Relaxed structures from a DFT study of these cases:
- an O vacancy with added H near the interface of amorphous Al2O3 on bixbyite In2O3(001)
- an O vacancy near the interface of amorphous Al2O3 on bixbyite In2O3(001)

They can include metastable forms and reference structures, such as a clean host or a free molecule. Learned potentials proposed many of the starting structures, and made any amorphous part.

A periodic cell (Al44HIn48O137, charge +2, net moment 1 μB), relaxed in r2SCAN:
230
Lattice="10.1571 0 0 0 10.1571 0 0 0 26.5713" pbc="T T T"
O 1.748 4.241 0.032
O 8.789 6.296 0.033
O 6.478 4.094 0.073
O 3.811 9.546 0.275
In 2.67 7.881 1.005
In 7.806 2.665 1.112
In 0.03 4.877 1.131
In 0.136 9.822 1.063
In 5.253 0.574 1.224
In 2.666 2.73 1.185
In 7.579 7.745 1.18
In 5.337 5.458 1.303
O 9.283 1.232 2.062
O 1.215 6.418 2.052
O 6.265 9.097 2.127
O 4.128 4.038 2.155
O 3.986 6.822 2.328
O 1.673 9.211 2.389
O 3.621 1.334 2.508
O 8.682 4.092 2.485
O 6.78 6.332 2.543
O 9.052 8.649 2.472
O 6.46 1.744 2.598
O 1.322 3.639 2.6
In 7.788 0.12 3.334
In 2.635 5.239 3.311
In 0.463 7.739 3.643
In 4.884 2.687 3.746
In 9.957 2.659 3.684
In 5.502 7.765 3.701
In 2.648 0.161 4.005
In 7.775 5.208 4.086
O 1.339 1.713 4.819
O 6.421 3.663 4.827
O 9.095 6.793 4.798
O 3.976 8.728 4.759
O 8.729 1.258 4.855
O 3.643 4.138 4.878
O 1.708 6.355 4.854
O 6.773 9.185 4.86
O 6.308 6.431 5.244
O 1.232 9.102 5.187
O 4.092 1.335 5.255
O 9.203 4.016 5.257
In 0.147 0.483 6.22
In 2.684 2.7 6.226
In 7.767 2.681 6.235
In 5.213 4.891 6.246
In 0.151 5.569 6.229
In 2.659 7.775 6.22
In 7.751 7.768 6.217
In 5.217 9.969 6.22
O 6.332 1.352 7.195
O 1.272 4.04 7.215
O 4.096 6.436 7.209
O 9.185 9.104 7.185
O 1.724 1.265 7.575
O 9.116 1.712 7.638
O 6.8 4.119 7.571
O 8.731 6.347 7.564
O 1.341 6.804 7.649
O 6.413 8.737 7.634
O 3.644 9.196 7.552
O 4.027 3.653 7.669
In 7.761 0.146 8.4
In 2.694 5.237 8.434
In 0.513 2.679 8.752
In 5.587 2.706 8.779
In 4.874 7.783 8.757
In 9.948 7.77 8.758
In 2.695 0.164 9.106
In 7.784 5.227 9.101
O 4.047 1.738 9.949
O 9.15 3.653 9.866
O 6.426 6.817 9.881
O 1.332 8.746 9.885
O 6.822 1.267 9.952
O 1.75 4.115 10.003
O 3.655 6.355 10.003
O 8.716 9.195 9.966
O 4.103 9.145 10.336
O 1.277 1.357 10.372
O 6.4 4.045 10.354
O 9.203 6.422 10.358
In 5.245 0.525 11.302
In 2.711 2.685 11.339
In 7.855 2.666 11.262
In 0.199 4.881 11.275
In 5.281 5.608 11.299
In 2.673 7.8 11.274
In 7.737 7.762 11.3
In 0.126 9.968 11.284
O 4.16 4.068 12.241
O 6.29 9.13 12.285
O 9.261 1.327 12.424
O 1.244 6.41 12.386
O 8.885 4.05 12.624
O 6.512 1.786 12.659
O 6.787 6.352 12.72
O 4.019 6.949 12.745
O 9.09 8.715 12.687
O 1.661 9.146 12.659
O 1.485 3.654 12.838
O 3.68 1.325 12.858
In 2.781 5.316 13.438
In 7.734 0.088 13.465
In 4.999 2.794 13.777
In 0.362 7.691 13.838
In 10.138 2.679 13.918
In 5.449 7.895 13.917
In 8 5.226 14.065
In 2.583 0.03 14.166
O 4.146 4.563 14.919
O 6.727 3.722 14.958
O 8.905 6.858 15.002
O 7 8.939 14.957
O 8.77 1.135 15.19
O 1.311 1.415 15.188
O 5.829 1.399 15.239
O 4.134 9.294 15.204
O 2.081 6.318 15.291
O 9.376 4.039 15.393
O 1.067 8.895 15.446
O 6.147 6.463 15.533
Al 7.359 2.159 15.671
Al 7.532 7.58 15.875
Al 0.015 0.208 16.055
Al 5.853 4.801 16.126
Al 4.855 0.37 16.267
Al 3.099 5.027 16.324
O 1.688 3.922 16.475
Al 0.085 4.765 16.743
Al 1.685 7.441 16.688
Al 1.968 2.15 16.935
O 3.684 1.564 17.011
O 4.597 4.215 17.255
O 7.338 4.881 17.309
O 0.189 6.519 17.33
O 9.499 9.194 17.303
O 7.361 2.182 17.415
O 0.645 1.105 17.539
O 5.972 9.921 17.504
O 2.958 6.287 17.619
O 7.478 7.575 17.689
O 1.951 8.689 17.997
O 9.737 3.898 18.322
Al 9.261 7.66 18.303
Al 7.969 3.521 18.417
Al 4.112 3 18.464
Al 0.606 9.805 18.537
Al 6.795 0.96 18.602
O 2.323 2.877 18.668
Al 7.174 6.003 18.667
Al 6.022 8.598 18.797
Al 3.091 5.87 19.312
O 5.329 1.933 19.421
Al 0.967 3.683 19.447
O 5.828 6.851 19.497
Al 2.911 8.864 19.467
O 4.534 9.48 19.483
O 8.642 6.47 19.616
O 7.194 9.668 19.642
O 7.979 2.012 19.746
O 6.886 4.336 19.664
O 9.795 8.787 19.706
O 4.103 4.431 19.772
O 1.837 0.091 19.89
O 1.539 5.28 20.013
O 3.011 7.356 20.304
Al 4.46 0.72 20.749
H 1.557 0.341 20.779
Al 6.543 2.668 20.831
Al 5.793 5.401 20.824
Al 8.484 9.308 20.762
O 0.459 2.757 20.906
Al 9.039 2.062 21.211
Al 8.575 6.436 21.405
O 3.31 2.139 21.489
Al 3.84 3.975 21.548
O 5.914 1.107 21.712
Al 1.601 5.893 21.747
O 9.166 0.401 21.819
O 5.551 3.755 21.813
O 4.337 5.866 21.754
O 3.748 9.445 21.804
O 7.174 5.617 21.935
O 7.942 8.087 21.882
O 7.904 2.996 22.064
Al 3.874 7.564 22.08
O 10.023 5.719 22.169
Al 1.638 2.625 22.32
O 2.296 4.322 22.332
O 1.402 0.858 22.745
O 2.265 7.213 22.796
Al 2.966 0.101 23.11
Al 6.989 4.148 23.17
Al 10.09 0.013 23.356
Al 6.907 8.143 23.401
Al 5.82 1.124 23.482
O 5.163 7.68 23.46
O 0.662 3.174 23.849
Al 10.022 4.812 23.766
O 0.044 8.518 23.908
O 6.9 9.896 23.982
O 4.146 0.974 24.05
O 6.234 2.674 24.165
O 8.414 4.585 24.288
O 6.099 5.251 24.268
O 7.92 7.248 24.497
Al 1.711 7.808 24.506
O 2.483 9.411 24.525
O 9.383 0.968 24.69
O 0.892 5.948 24.668
Al 4.858 6.387 24.825
O 3.99 4.602 25.149
Al 7.88 0.263 25.391
Al 0.281 2.295 25.401
Al 2.393 5.251 25.401
Al 7.435 5.67 25.412
Al 9.419 7.706 25.424
Al 5.257 3.355 25.491
O 3.149 6.905 25.466
Al 3.222 0.55 25.659
O 1.596 1.33 26.222
O 5.973 6.731 26.29
O 0.882 8.138 26.276
O 8.584 9.085 26.314
O 4.236 2.071 26.365
O 6.912 1.125 26.503
O 9.465 3.194 26.508

A periodic cell (Al44HIn48O137, charge +2, net moment 1 μB), relaxed in r2SCAN:
230
Lattice="10.1571 0 0 0 10.1571 0 0 0 26.5713" pbc="T T T"
O 8.834 6.374 0.042
O 6.489 4.128 0.103
O 3.828 9.61 0.301
In 2.705 7.932 1.038
In 7.817 2.708 1.127
In 0.049 4.92 1.125
In 0.164 9.89 1.071
In 5.274 0.617 1.238
In 2.672 2.769 1.195
In 7.605 7.798 1.184
In 5.367 5.49 1.32
O 9.29 1.275 2.078
O 1.237 6.449 2.053
O 6.279 9.133 2.136
O 4.139 4.075 2.166
O 4.011 6.848 2.347
O 1.683 9.245 2.41
O 3.624 1.368 2.52
O 8.697 4.134 2.494
O 9.069 8.695 2.48
O 6.471 1.777 2.613
O 1.326 3.674 2.599
O 6.806 6.375 2.554
In 7.792 0.143 3.342
In 2.646 5.264 3.314
In 0.46 7.756 3.64
In 9.959 2.687 3.686
In 5.513 7.786 3.704
In 4.875 2.703 3.754
In 2.648 0.177 4.013
In 7.767 5.221 4.09
O 1.326 1.72 4.817
O 6.411 3.674 4.831
O 9.09 6.803 4.796
O 3.97 8.732 4.762
O 8.726 1.273 4.862
O 3.626 4.14 4.887
O 1.695 6.358 4.85
O 6.772 9.197 4.866
O 6.291 6.433 5.25
O 1.227 9.107 5.193
O 4.083 1.339 5.263
O 9.185 4.018 5.263
In 0.128 0.477 6.217
In 2.661 2.691 6.227
In 7.749 2.678 6.235
In 5.195 4.886 6.249
In 0.136 5.566 6.221
In 2.641 7.767 6.215
In 7.735 7.763 6.214
In 5.196 9.957 6.219
O 6.311 1.339 7.19
O 1.237 4.02 7.214
O 4.061 6.414 7.204
O 9.166 9.092 7.177
O 3.622 9.179 7.548
O 1.698 1.249 7.575
O 9.086 1.697 7.642
O 6.763 4.091 7.574
O 8.699 6.322 7.554
O 1.317 6.783 7.638
O 6.385 8.718 7.63
O 3.996 3.633 7.671
In 7.73 0.128 8.387
In 2.651 5.201 8.43
In 4.844 7.747 8.741
In 9.912 7.732 8.742
In 0.481 2.658 8.756
In 5.533 2.663 8.773
In 2.647 0.116 9.1
In 7.743 5.196 9.092
O 9.093 3.611 9.873
O 6.377 6.763 9.855
O 1.293 8.693 9.868
O 8.665 9.151 9.939
O 6.757 1.213 9.951
O 3.998 1.685 9.961
O 1.708 4.074 10.015
O 3.62 6.291 9.99
O 6.329 3.998 10.341
O 9.164 6.385 10.349
O 4.048 9.072 10.325
O 1.227 1.307 10.363
In 7.764 2.631 11.247
In 0.063 9.929 11.242
In 5.192 0.43 11.294
In 0.112 4.821 11.289
In 5.228 5.555 11.3
In 2.632 7.704 11.257
In 7.677 7.724 11.267
In 2.659 2.615 11.351
O 4.147 3.996 12.316
O 6.227 9.042 12.297
O 9.149 1.276 12.367
O 1.179 6.328 12.415
O 8.722 4.04 12.645
O 9.029 8.697 12.647
O 1.585 9.049 12.589
O 6.463 1.698 12.667
O 6.767 6.311 12.662
O 3.974 6.819 12.742
O 1.345 3.562 12.781
O 3.644 1.197 12.851
In 7.667 0.018 13.447
In 2.697 5.174 13.411
In 9.913 2.633 13.847
In 5 2.65 13.794
In 0.286 7.67 13.781
In 5.489 7.677 13.97
In 7.866 5.239 14.143
In 2.587 9.97 14.089
O 1.23 1.343 14.933
O 3.436 3.611 14.942
O 8.856 6.901 14.943
O 6.928 8.916 14.986
O 6.742 3.536 15.1
O 4.113 9.046 15.142
O 8.754 1.06 15.231
O 5.751 1.249 15.313
O 5.947 6.037 15.306
O 2.406 6.173 15.277
O 9.415 4.061 15.364
O 1.168 8.792 15.424
Al 7.296 1.953 15.775
Al 2.331 2.459 15.751
Al 7.983 8.021 16.026
Al 0.073 0.095 16.158
Al 4.789 0.113 16.198
Al 6.151 4.69 16.35
Al 3.147 4.919 16.38
O 1.668 3.857 16.625
Al 1.814 7.244 16.644
O 3.326 1.239 16.703
Al 0.051 4.647 16.809
O 9.217 8.937 16.932
O 4.674 4.092 17.148
O 0.243 6.404 17.192
O 7.304 2.063 17.526
O 7.564 4.817 17.458
O 7.116 7.524 17.487
O 0.666 0.91 17.613
O 2.953 6.122 17.675
O 5.615 9.875 17.683
O 1.579 8.402 18.05
Al 2.264 1.141 18.175
Al 9.979 7.899 18.304
O 9.798 3.811 18.432
Al 8.04 3.353 18.563
Al 7.609 6.209 18.56
Al 6.593 0.866 18.697
Al 4.255 3.273 18.655
Al 5.93 8.289 18.692
O 2.525 2.783 18.816
O 4.228 7.899 19.045
H 9.983 10.075 19.055
O 5.212 1.928 19.416
Al 2.707 8.695 19.381
O 2.992 0.263 19.515
Al 1.101 3.696 19.492
Al 3.322 6.197 19.452
O 9.028 6.764 19.529
O 6.349 6.718 19.635
O 9.697 9.277 19.557
O 6.893 9.55 19.699
O 6.963 4.091 19.772
O 4.319 4.606 19.761
O 7.978 1.815 19.862
O 1.837 5.158 20.068
O 2.24 7.468 20.51
Al 8.334 9.493 20.726
Al 4.186 0.982 20.782
Al 5.974 5.419 20.763
Al 6.559 2.709 20.942
O 0.489 2.834 20.964
Al 9.085 2.085 21.28
O 4.353 6.221 21.386
Al 8.683 6.583 21.354
O 3.27 2.391 21.518
Al 3.836 4.19 21.541
O 5.765 1.236 21.713
Al 1.709 6.145 21.684
O 3.812 9.539 21.793
O 9.158 0.434 21.89
O 5.546 3.934 21.877
O 7.361 5.623 21.895
O 7.992 8.186 21.856
O 7.91 2.978 22.148
O 10.134 5.905 22.151
Al 3.972 7.738 22.241
Al 1.67 2.795 22.396
O 2.38 4.545 22.47
O 1.447 0.999 22.844
O 2.454 7.258 22.995
Al 2.964 0.149 23.135
Al 7.062 4.238 23.197
Al 10.137 0.096 23.375
Al 6.988 8.238 23.401
Al 5.812 1.214 23.488
O 5.249 7.746 23.527
Al 10.099 4.977 23.738
O 0.692 3.317 23.881
O 0.123 8.607 23.942
O 6.925 9.992 23.963
O 4.142 1.061 24.052
O 6.247 2.758 24.184
O 8.495 4.694 24.287
O 6.168 5.376 24.256
O 7.993 7.349 24.498
Al 1.774 7.876 24.583
O 2.557 9.462 24.567
O 9.414 1.06 24.706
O 0.917 6.073 24.744
Al 4.916 6.453 24.909
O 4.066 4.696 25.214
Al 7.911 0.345 25.388
Al 0.311 2.396 25.412
Al 2.434 5.313 25.412
Al 7.51 5.778 25.395
Al 9.485 7.792 25.442
Al 5.28 3.389 25.532
O 3.204 6.961 25.59
Al 3.243 0.617 25.679
O 1.609 1.389 26.242
O 6.049 6.793 26.329
O 0.921 8.237 26.324
O 8.613 9.164 26.32
O 4.249 2.119 26.383
O 6.919 1.181 26.504
O 9.467 3.25 26.53
O 1.76 4.255 26.567

A periodic cell (Al44HIn48O137, charge +1), relaxed in r2SCAN:
230
Lattice="10.1571 0 0 0 10.1571 0 0 0 26.5713" pbc="T T T"
O 1.739 4.219 0.006
O 8.787 6.29 0.018
O 6.481 4.094 0.055
O 3.812 9.535 0.258
In 2.667 7.874 1.001
In 7.805 2.66 1.108
In 0.031 4.869 1.126
In 0.135 9.819 1.063
In 5.251 0.563 1.22
In 2.664 2.722 1.18
In 7.583 7.739 1.18
In 5.338 5.454 1.299
O 1.216 6.412 2.037
O 9.277 1.231 2.053
O 4.128 4.029 2.139
O 6.265 9.089 2.117
O 3.987 6.816 2.317
O 1.675 9.205 2.377
O 3.62 1.325 2.495
O 8.68 4.088 2.473
O 6.783 6.324 2.533
O 9.053 8.644 2.463
O 6.459 1.739 2.585
O 1.319 3.636 2.585
In 7.786 0.116 3.334
In 2.636 5.234 3.307
In 0.463 7.732 3.64
In 4.885 2.681 3.74
In 9.958 2.655 3.68
In 5.5 7.758 3.7
In 2.648 0.155 4
In 7.776 5.202 4.082
O 8.73 1.253 4.85
O 1.341 1.709 4.808
O 6.423 3.656 4.82
O 1.706 6.348 4.846
O 9.093 6.788 4.79
O 3.973 8.723 4.752
O 3.643 4.132 4.867
O 6.771 9.179 4.853
O 4.093 1.33 5.245
O 9.205 4.01 5.248
O 6.308 6.425 5.236
O 1.23 9.096 5.178
In 0.147 0.476 6.216
In 2.684 2.694 6.221
In 7.767 2.676 6.232
In 5.213 4.887 6.241
In 0.151 5.563 6.226
In 2.658 7.77 6.216
In 7.751 7.762 6.214
In 5.216 9.965 6.218
O 6.331 1.348 7.193
O 1.272 4.034 7.21
O 4.096 6.431 7.204
O 9.186 9.098 7.181
O 3.644 9.192 7.547
O 1.724 1.258 7.568
O 9.114 1.707 7.633
O 6.799 4.114 7.566
O 8.732 6.34 7.558
O 1.342 6.798 7.644
O 6.414 8.731 7.629
O 4.027 3.648 7.663
In 7.761 0.14 8.397
In 2.695 5.231 8.431
In 0.512 2.674 8.748
In 5.586 2.702 8.776
In 4.875 7.778 8.753
In 9.95 7.765 8.754
In 2.695 0.16 9.101
In 7.784 5.222 9.096
O 4.047 1.734 9.947
O 9.151 3.65 9.863
O 6.428 6.811 9.878
O 1.333 8.742 9.883
O 6.822 1.261 9.953
O 1.752 4.11 10.003
O 3.656 6.348 10.002
O 8.716 9.191 9.965
O 4.104 9.138 10.333
O 1.277 1.353 10.368
O 6.402 4.038 10.354
O 9.202 6.42 10.356
In 5.246 0.518 11.297
In 2.711 2.68 11.336
In 7.859 2.658 11.257
In 0.201 4.88 11.269
In 5.282 5.602 11.295
In 2.672 7.795 11.27
In 7.735 7.757 11.296
In 0.126 9.965 11.278
O 4.163 4.064 12.245
O 6.289 9.124 12.287
O 9.266 1.321 12.428
O 1.241 6.405 12.391
O 8.892 4.042 12.623
O 6.52 1.779 12.665
O 6.784 6.349 12.727
O 4.015 6.947 12.748
O 9.085 8.709 12.688
O 1.655 9.141 12.663
O 1.495 3.647 12.847
O 3.685 1.319 12.857
In 2.783 5.313 13.435
In 7.737 0.081 13.461
In 5.004 2.79 13.768
In 0.356 7.688 13.834
In 10.143 2.673 13.913
In 5.445 7.895 13.914
In 8.008 5.223 14.056
In 2.586 0.029 14.159
O 4.154 4.569 14.927
O 6.732 3.723 14.958
O 8.9 6.852 15.017
O 6.996 8.94 14.961
O 8.772 1.129 15.199
O 1.318 1.411 15.205
O 5.825 1.405 15.248
O 4.125 9.295 15.221
O 2.08 6.31 15.299
O 9.38 4.033 15.396
O 6.131 6.469 15.547
O 1.062 8.887 15.454
Al 7.362 2.159 15.666
Al 7.521 7.575 15.873
Al 0.017 0.206 16.059
Al 5.842 4.801 16.114
Al 4.854 0.372 16.269
Al 3.1 5.031 16.325
O 1.693 3.922 16.485
Al 0.089 4.768 16.738
Al 1.684 7.445 16.683
Al 1.966 2.146 16.935
O 3.688 1.567 17.03
O 4.599 4.215 17.26
O 7.337 4.882 17.305
O 0.192 6.519 17.336
O 9.498 9.196 17.314
O 7.364 2.181 17.413
O 5.976 9.923 17.503
O 0.644 1.104 17.55
O 2.962 6.29 17.621
O 7.474 7.578 17.691
O 1.951 8.688 17.998
O 9.737 3.901 18.321
Al 9.261 7.657 18.302
Al 7.97 3.524 18.407
Al 4.112 2.991 18.455
Al 0.607 9.801 18.542
Al 6.801 0.959 18.597
O 2.322 2.876 18.675
Al 7.171 6.001 18.661
Al 6.028 8.596 18.79
Al 3.094 5.867 19.31
O 5.332 1.93 19.42
Al 0.967 3.683 19.443
O 5.827 6.848 19.495
Al 2.917 8.862 19.463
O 4.539 9.479 19.478
O 8.639 6.466 19.612
O 7.197 9.666 19.639
O 7.982 2.007 19.742
O 6.885 4.329 19.659
O 9.799 8.779 19.712
O 4.105 4.429 19.771
O 1.839 0.085 19.893
O 1.541 5.28 20.013
O 3.025 7.354 20.297
Al 4.463 0.717 20.744
H 1.562 0.333 20.784
Al 6.544 2.665 20.823
Al 5.788 5.394 20.815
Al 8.485 9.304 20.76
O 0.458 2.755 20.901
Al 9.039 2.059 21.207
Al 8.571 6.432 21.4
O 3.312 2.135 21.485
Al 3.839 3.97 21.545
O 5.917 1.102 21.707
Al 1.596 5.884 21.749
O 9.166 0.399 21.814
O 5.55 3.748 21.807
O 4.335 5.858 21.754
O 3.749 9.442 21.795
O 7.17 5.611 21.923
O 7.938 8.083 21.876
O 7.904 2.993 22.057
Al 3.873 7.559 22.071
O 10.017 5.709 22.161
Al 1.637 2.618 22.313
O 2.295 4.315 22.327
O 1.403 0.849 22.732
O 2.26 7.212 22.781
Al 2.966 0.093 23.102
Al 6.985 4.145 23.162
Al 10.091 0.007 23.351
O 5.161 7.68 23.448
Al 6.905 8.14 23.396
Al 5.821 1.119 23.477
O 0.654 3.163 23.833
Al 10.017 4.801 23.76
O 0.04 8.51 23.894
O 4.147 0.965 24.039
O 6.902 9.892 23.973
O 6.23 2.672 24.155
O 8.408 4.579 24.278
O 6.097 5.254 24.251
O 7.919 7.241 24.484
Al 1.708 7.799 24.5
O 2.481 9.403 24.513
O 0.898 5.933 24.647
O 9.384 0.964 24.68
Al 4.856 6.381 24.816
O 3.992 4.59 25.136
Al 7.882 0.26 25.386
Al 0.284 2.291 25.396
Al 2.395 5.24 25.39
Al 7.428 5.663 25.408
O 3.149 6.894 25.444
Al 9.414 7.701 25.416
Al 5.256 3.344 25.489
Al 3.222 0.544 25.651
O 1.602 1.326 26.198
O 5.969 6.725 26.276
O 0.881 8.12 26.255
O 8.582 9.079 26.303
O 4.236 2.062 26.353
O 6.907 1.125 26.487
O 9.459 3.188 26.493

A periodic cell (Al44HIn48O137, charge +1), relaxed in r2SCAN:
230
Lattice="10.1571 0 0 0 10.1571 0 0 0 26.5713" pbc="T T T"
O 6.461 4.145 0.074
O 1.821 4.482 0.113
O 8.792 6.366 0.053
O 3.782 9.666 0.248
In 2.686 7.973 0.981
In 0.133 9.905 1.036
In 7.799 2.737 1.094
In 2.666 2.836 1.14
In 0.028 4.974 1.133
In 7.563 7.827 1.131
In 5.239 0.672 1.182
In 5.339 5.515 1.29
O 9.28 1.294 2.065
O 1.196 6.506 2.082
O 6.239 9.165 2.106
O 4.133 4.118 2.181
O 3.981 6.891 2.316
O 1.664 9.282 2.394
O 3.606 1.413 2.499
O 8.675 4.15 2.493
O 6.78 6.404 2.533
O 9.033 8.717 2.465
O 6.452 1.805 2.6
O 1.321 3.696 2.606
In 7.768 0.173 3.302
In 2.624 5.299 3.291
In 0.444 7.804 3.628
In 4.862 2.732 3.731
In 9.952 2.704 3.662
In 5.502 7.816 3.67
In 2.643 0.208 3.98
In 7.757 5.251 4.069
O 3.97 8.758 4.748
O 8.721 1.289 4.841
O 1.321 1.744 4.815
O 6.406 3.697 4.817
O 9.088 6.828 4.789
O 6.77 9.217 4.846
O 3.618 4.169 4.882
O 1.694 6.388 4.852
O 9.184 4.046 5.25
O 6.289 6.46 5.234
O 1.232 9.135 5.186
O 4.08 1.359 5.25
In 0.132 0.505 6.203
In 2.666 2.714 6.218
In 7.755 2.698 6.213
In 5.2 4.904 6.233
In 0.142 5.589 6.209
In 2.649 7.79 6.203
In 7.739 7.786 6.201
In 5.202 9.978 6.203
O 6.329 1.353 7.161
O 1.246 4.042 7.202
O 4.072 6.435 7.188
O 9.181 9.111 7.17
O 6.785 4.116 7.55
O 8.715 6.351 7.546
O 3.634 9.192 7.54
O 1.711 1.262 7.574
O 9.103 1.721 7.624
O 1.327 6.808 7.633
O 6.396 8.74 7.617
O 4.015 3.652 7.658
In 7.758 0.138 8.385
In 2.666 5.222 8.423
In 4.866 7.758 8.741
In 0.502 2.664 8.758
In 5.562 2.676 8.756
In 9.936 7.756 8.755
In 2.664 0.122 9.105
In 7.775 5.21 9.085
O 6.415 6.784 9.843
O 6.794 1.236 9.907
O 4.023 1.677 9.906
O 9.125 3.621 9.874
O 1.328 8.7 9.894
O 8.711 9.166 9.946
O 1.727 4.075 9.981
O 3.646 6.317 9.964
O 6.378 4.015 10.296
O 9.206 6.385 10.332
O 4.085 9.087 10.315
O 1.244 1.306 10.373
In 5.236 0.447 11.284
In 2.705 2.618 11.328
In 7.8 2.647 11.255
In 0.158 4.828 11.302
In 5.266 5.546 11.28
In 2.684 7.728 11.288
In 7.729 7.724 11.289
In 0.113 9.915 11.316
O 4.168 3.959 12.196
O 6.285 9.047 12.275
O 9.15 1.264 12.383
O 1.256 6.335 12.373
O 6.452 1.735 12.569
O 6.835 6.269 12.627
O 8.789 4.043 12.659
O 4.047 6.803 12.698
O 9.092 8.667 12.677
O 1.667 9.052 12.659
O 3.684 1.196 12.797
O 1.413 3.588 12.757
In 2.797 5.182 13.409
In 7.651 0.011 13.505
In 4.984 2.621 13.807
In 10.027 2.608 13.821
In 0.358 7.609 13.811
In 5.572 7.614 13.961
In 7.865 5.189 14.201
In 2.684 10.029 14.17
O 1.213 1.282 14.804
O 3.954 4.155 14.887
O 6.032 1.075 15.05
O 6.7 3.47 15.019
O 8.971 6.784 15.007
O 7.073 8.754 14.959
O 4.245 8.956 15.031
O 8.818 0.912 15.274
O 6.083 6.026 15.296
O 2.175 6.118 15.267
O 9.339 3.878 15.399
O 1.165 8.727 15.479
Al 7.422 1.958 15.702
Al 4.971 0.078 16.03
Al 8.005 7.859 16.115
O 3.551 1.177 16.179
Al 5.893 4.556 16.226
Al 0.011 10.048 16.165
Al 1.994 1.945 16.257
Al 3.1 4.82 16.311
O 1.686 3.702 16.507
Al 1.741 7.217 16.646
Al 0.053 4.553 16.765
O 9.245 8.782 17.093
O 0.935 0.934 17.306
O 4.524 3.953 17.291
O 7.318 4.75 17.346
O 0.282 6.267 17.274
O 7.307 2.082 17.423
O 7.02 7.443 17.528
O 5.861 9.896 17.493
O 3.057 6.133 17.585
O 1.643 8.256 18.143
O 9.666 3.75 18.349
Al 7.869 3.416 18.484
Al 9.95 7.646 18.507
Al 6.696 0.884 18.602
Al 7.204 6.019 18.587
Al 6.052 8.438 18.709
Al 4.011 3.121 18.777
O 2.18 2.761 18.943
Al 1.343 1.144 19.001
Al 3.001 5.897 19.318
O 5.102 1.794 19.353
Al 2.762 8.74 19.417
O 8.705 6.425 19.459
O 4.536 9.037 19.459
O 7.224 9.586 19.544
Al 0.809 3.833 19.568
O 5.912 6.73 19.596
H 10.07 1.143 19.683
O 6.763 4.215 19.69
O 2.575 0.28 19.827
O 7.809 1.962 19.764
O 3.938 4.49 19.91
O 1.381 5.43 19.888
O 9.931 8.53 20.046
Al 4.394 0.402 20.532
O 2.809 7.298 20.453
Al 8.533 9.299 20.718
Al 6.467 2.654 20.886
Al 5.868 5.439 20.887
Al 9.028 2.017 21.135
O 0.306 3.069 21.086
Al 8.597 6.567 21.274
O 5.751 1.099 21.627
Al 1.589 6.245 21.634
Al 3.803 4.17 21.797
O 7.82 8.124 21.832
O 9.072 0.403 21.855
O 3.186 2.409 21.93
O 5.53 3.816 21.863
O 7.322 5.575 21.903
O 4.446 5.994 21.857
O 3.776 9.504 21.903
O 7.859 2.902 22.071
O 10.039 6.002 22.152
Al 3.92 7.685 22.219
O 2.178 4.67 22.306
Al 1.534 2.905 22.438
O 1.27 1.121 22.831
O 2.306 7.354 22.9
Al 2.945 0.495 22.979
Al 7.067 4.156 23.152
Al 10.06 0.138 23.345
Al 5.819 1.175 23.412
Al 6.943 8.221 23.399
O 5.214 7.754 23.559
Al 10.043 5.06 23.712
O 0.036 8.657 23.935
O 0.733 3.46 23.993
O 6.92 9.97 23.964
O 4.201 1.081 24.085
O 6.284 2.701 24.161
O 8.469 4.655 24.272
O 6.119 5.244 24.294
O 2.453 9.661 24.42
O 7.949 7.3 24.495
Al 1.744 8.051 24.491
O 9.364 1.099 24.714
O 0.787 6.188 24.761
Al 4.871 6.439 24.814
O 3.932 4.712 25.027
Al 7.883 0.335 25.373
Al 0.263 2.417 25.392
Al 5.259 3.479 25.396
Al 2.342 5.412 25.356
Al 7.473 5.732 25.386
Al 9.485 7.74 25.393
O 3.158 7.036 25.492
Al 3.223 0.666 25.597
O 1.602 1.486 26.233
O 5.985 6.78 26.288
O 0.921 8.316 26.3
O 8.596 9.139 26.29
O 4.248 2.211 26.36
O 6.943 1.16 26.54
O 9.491 3.29 26.558
